Relaxed surfaces of Ti4PN3 (P63/mmc)

Miller indices refer to the conventional cell with roughly a = 3.0 Å, c = 21.8 Å. A slab's termination, or an adsorbate's site, needn't be the most stable one. Unless it was free, the lattice is the bulk crystal's, which may come from another functional.

A (10-11) slab (24 N, 8 P and 32 Ti atoms), relaxed in r2SCAN with the first 38 atoms held:
64
Lattice="3.0602 0 0 1.5301 21.3408 0 0 0 29.8238" pbc="T T F"
N 3.06 9.848 11.736
Ti 1.53 19.229 12.02
Ti 3.06 13.376 12.178
N 3.06 1.507 12.473
Ti 1.53 8.503 12.458
Ti 3.06 16.825 12.609
N 1.53 12.122 12.911
N 3.06 20.354 13.051
N 3.06 7.244 13.191
Ti 1.53 2.541 13.492
Ti 3.06 10.863 13.644
N 1.53 17.859 13.629
Ti 1.53 5.99 13.924
Ti 3.06 0.138 14.082
P 3.06 14.881 14.147
N 1.53 9.519 14.366
P 3.06 4.156 14.585
Ti 3.06 18.9 14.649
Ti 1.53 13.047 14.807
N 1.53 1.178 15.102
Ti 3.06 8.174 15.088
Ti 1.53 16.496 15.239
N 3.06 11.793 15.541
N 1.53 20.024 15.681
N 1.53 6.915 15.82
Ti 3.06 2.212 16.122
Ti 1.53 10.534 16.273
N 3.06 17.53 16.259
Ti 3.06 5.661 16.554
Ti 3.06 21.149 16.712
P 1.53 14.552 16.776
N 3.06 9.189 16.995
P 1.53 3.827 17.215
Ti 1.53 18.57 17.279
Ti 3.06 12.718 17.437
N 3.06 0.849 17.732
Ti 1.53 7.845 17.717
N 1.53 11.464 18.17
Ti 3.06 17.648 7.623
P 3.06 15.409 8.438
N 1.53 18.661 8.379
Ti 1.53 13.663 9.643
Ti 3.06 19.57 9.588
Ti 1.53 17.095 9.936
N 3.06 12.422 10.223
N 1.53 20.731 10.486
N 3.06 18.163 11.011
Ti 1.53 11.209 11.143
P 1.53 15.182 11.447
Ti 1.53 0.338 11.593
N 3.06 19.65 18.323
N 3.06 6.586 18.432
Ti 1.53 1.906 18.726
Ti 3.06 10.111 18.742
Ti 1.53 5.312 19.148
Ti 1.53 20.877 19.232
N 1.53 8.882 19.585
P 3.06 3.501 19.842
Ti 3.06 7.478 20.209
N 1.53 0.516 20.393
N 1.53 6.261 21.103
Ti 3.06 1.624 21.276
Ti 3.06 4.969 21.689
P 1.53 3.143 22.701

A (10-12) slab (24 N, 8 P and 32 Ti atoms), relaxed in r2SCAN with the first 38 atoms held:
64
Lattice="3.0602 0 0 0 21.8289 0 0 0 29.2811" pbc="T T F"
Ti 0 12.433 11.648
N 0 6.224 11.915
Ti 0 20.891 11.943
N 1.53 11.101 12.225
Ti 1.53 18.262 12.196
Ti 1.53 4.891 12.492
Ti 0 15.805 12.492
Ti 0 9.762 12.8
P 0 2.99 12.927
N 1.53 21.8 13.082
N 1.53 8.34 13.355
N 0 19.255 13.355
N 1.53 16.709 13.629
P 0 13.69 13.784
Ti 0 6.919 13.91
Ti 0 0.875 14.219
Ti 1.53 11.79 14.219
N 1.53 5.58 14.486
Ti 1.53 20.247 14.514
N 0 10.457 14.796
Ti 0 17.619 14.767
Ti 0 4.248 15.063
Ti 1.53 15.162 15.063
Ti 1.53 9.118 15.371
P 1.53 2.347 15.498
N 0 21.157 15.653
N 0 7.697 15.926
N 1.53 18.611 15.926
N 0 16.066 16.199
P 1.53 13.047 16.354
Ti 1.53 6.276 16.481
Ti 1.53 0.232 16.789
Ti 0 11.146 16.789
N 0 4.937 17.056
Ti 0 19.604 17.085
Ti 1.53 16.975 17.338
N 1.53 9.814 17.366
Ti 1.53 3.604 17.633
Ti 0 17.211 7.646
P 0 14.89 8.18
N 1.53 18.126 8.511
Ti 1.53 13.005 9.166
N 0 11.699 9.596
Ti 0 18.916 9.824
Ti 1.53 16.402 9.883
Ti 1.53 10.39 10.365
N 0 8.939 10.812
N 1.53 19.994 10.803
P 1.53 14.309 11.133
N 0 17.338 11.065
Ti 1.53 7.645 11.516
Ti 0 8.392 17.766
P 0 1.729 18.148
N 1.53 20.528 18.216
N 1.53 7.098 18.47
N 0 17.873 18.478
Ti 0 5.647 18.916
Ti 0 21.465 19.399
Ti 1.53 18.951 19.457
N 1.53 4.338 19.685
Ti 0 3.033 20.115
N 0 19.74 20.77
P 1.53 1.147 21.101
Ti 1.53 20.655 21.635

A (10-13) slab (30 N, 10 P and 40 Ti atoms), relaxed in r2SCAN with the first 39 atoms held:
80
Lattice="3.0602 0 0 1.5301 22.619 0 0 0 29.6051" pbc="T T F"
Ti 3.06 8.593 11.932
N 1.53 7.118 12.321
Ti 3.06 14.632 12.312
Ti 1.53 17.107 12.298
Ti 3.06 19.747 12.345
Ti 1.53 22.222 12.331
Ti 3.06 5.642 12.711
N 1.53 4.247 13.131
P 3.06 12.384 13.355
N 1.53 15.401 13.544
Ti 3.06 2.857 13.553
Ti 1.53 10.447 13.571
N 3.06 17.961 13.562
N 1.53 20.521 13.58
P 1.53 0.919 13.769
N 3.06 9.057 13.993
Ti 1.53 7.661 14.413
N 3.06 6.186 14.803
Ti 1.53 13.701 14.793
Ti 3.06 16.176 14.779
Ti 1.53 18.816 14.826
Ti 3.06 21.29 14.812
Ti 1.53 4.711 15.192
N 3.06 3.315 15.612
P 1.53 11.453 15.836
Ti 1.53 1.926 16.034
N 3.06 14.47 16.025
N 1.53 17.03 16.043
Ti 3.06 9.515 16.052
N 3.06 19.59 16.061
P 1.53 22.607 16.25
N 1.53 8.125 16.474
Ti 3.06 6.73 16.894
N 1.53 5.255 17.284
Ti 3.06 12.769 17.274
Ti 1.53 15.244 17.26
Ti 3.06 17.884 17.307
Ti 1.53 20.359 17.293
Ti 3.06 3.779 17.673
Ti 3.06 16.514 7.581
P 3.06 14.169 7.928
N 1.53 17.305 8.565
Ti 1.53 12.216 8.706
N 3.06 10.883 8.992
Ti 1.53 9.494 9.603
Ti 1.53 15.474 9.785
N 3.06 8.018 9.859
Ti 3.06 17.962 9.879
Ti 1.53 20.568 10.099
Ti 1.53 6.653 10.398
N 3.06 5.204 10.623
P 1.53 13.291 10.808
P 3.06 1.927 11.096
Ti 1.53 3.878 11.084
Ti 3.06 11.391 11.12
N 3.06 16.288 11.051
N 1.53 18.881 11.106
N 3.06 21.426 11.088
N 1.53 9.984 11.533
N 1.53 2.392 18.07
N 1.53 13.537 18.389
Ti 3.06 0.99 18.484
Ti 1.53 8.498 18.521
P 3.06 10.445 18.509
N 3.06 16.1 18.505
N 1.53 18.682 18.56
P 3.06 21.702 18.789
N 3.06 7.17 18.981
Ti 1.53 5.724 19.205
N 3.06 4.359 19.743
Ti 3.06 14.497 19.679
Ti 1.53 16.929 19.836
Ti 3.06 19.514 19.774
Ti 1.53 2.886 20.001
N 3.06 1.503 20.61
N 1.53 15.109 20.64
Ti 1.53 0.171 20.89
N 3.06 17.775 21.052
P 1.53 20.852 21.661
Ti 1.53 18.527 22.047
